Relaxed surfaces of BaAs2F12 (P-4m2)

Miller indices refer to the conventional cell with roughly a = 5.7 Å, c = 7.7 Å. A slab's termination, or an adsorbate's site, needn't be the most stable one. Unless it was free, the lattice is the bulk crystal's, which may come from another functional.

A (001) slab (4 As, 2 Ba and 24 F atoms), relaxed in r2SCAN+rVV10:
30
Lattice="5.7834 0 0 0 5.7834 0 0 0 30.6264" pbc="T T F"
F 2.892 0 8.032
As 2.892 0 9.718
F 1.644 1.215 9.827
F 4.139 1.215 9.827
F 1.644 4.568 9.827
F 4.139 4.568 9.827
F 2.892 0 11.518
Ba 0 0 11.735
F 0 2.892 11.946
F 1.214 1.645 13.642
F 4.569 1.645 13.642
F 1.214 4.138 13.642
F 4.569 4.138 13.642
As 0 2.892 13.746
F 2.892 0 15.193
F 0 2.892 15.433
As 2.892 0 16.881
F 1.645 1.214 16.985
F 4.138 1.214 16.985
F 1.645 4.569 16.985
F 4.138 4.569 16.985
F 2.892 0 18.68
Ba 0 0 18.892
F 0 2.892 19.108
F 1.215 1.644 20.799
F 4.568 1.644 20.799
F 1.215 4.139 20.799
F 4.568 4.139 20.799
As 0 2.892 20.908
F 0 2.892 22.594

A (001) slab (6 As, 3 Ba and 36 F atoms), relaxed in r2SCAN+rVV10 with the first 17 atoms held:
45
Lattice="5.7834 0 0 0 5.7834 0 0 0 38.0173" pbc="T T F"
F 2.892 0 15.291
F 0 2.892 15.336
As 2.892 0 16.973
F 1.65 1.208 17.081
F 4.133 1.208 17.081
F 1.65 4.576 17.081
F 4.133 4.576 17.081
F 2.892 0 18.764
Ba 0 0 19.009
F 0 2.892 19.253
F 1.208 1.65 20.937
F 4.576 1.65 20.937
F 1.208 4.133 20.937
F 4.576 4.133 20.937
As 0 2.892 21.044
F 2.892 0 22.682
F 0 2.892 22.726
F 2.892 0 7.931
As 2.892 0 9.617
F 1.644 1.215 9.727
F 4.139 1.215 9.727
F 1.644 4.569 9.727
F 4.139 4.569 9.727
F 2.892 0 11.418
Ba 0 0 11.637
F 0 2.892 11.85
F 1.215 1.645 13.545
F 4.569 1.645 13.545
F 1.215 4.139 13.545
F 4.569 4.139 13.545
As 0 2.892 13.649
As 2.892 0 24.369
F 1.645 1.215 24.472
F 4.139 1.215 24.472
F 1.645 4.569 24.472
F 4.139 4.569 24.472
F 2.892 0 26.168
Ba 0 0 26.38
F 0 2.892 26.6
F 1.215 1.644 28.291
F 4.569 1.644 28.291
F 1.215 4.139 28.291
F 4.569 4.139 28.291
As 0 2.892 28.4
F 0 2.892 30.086
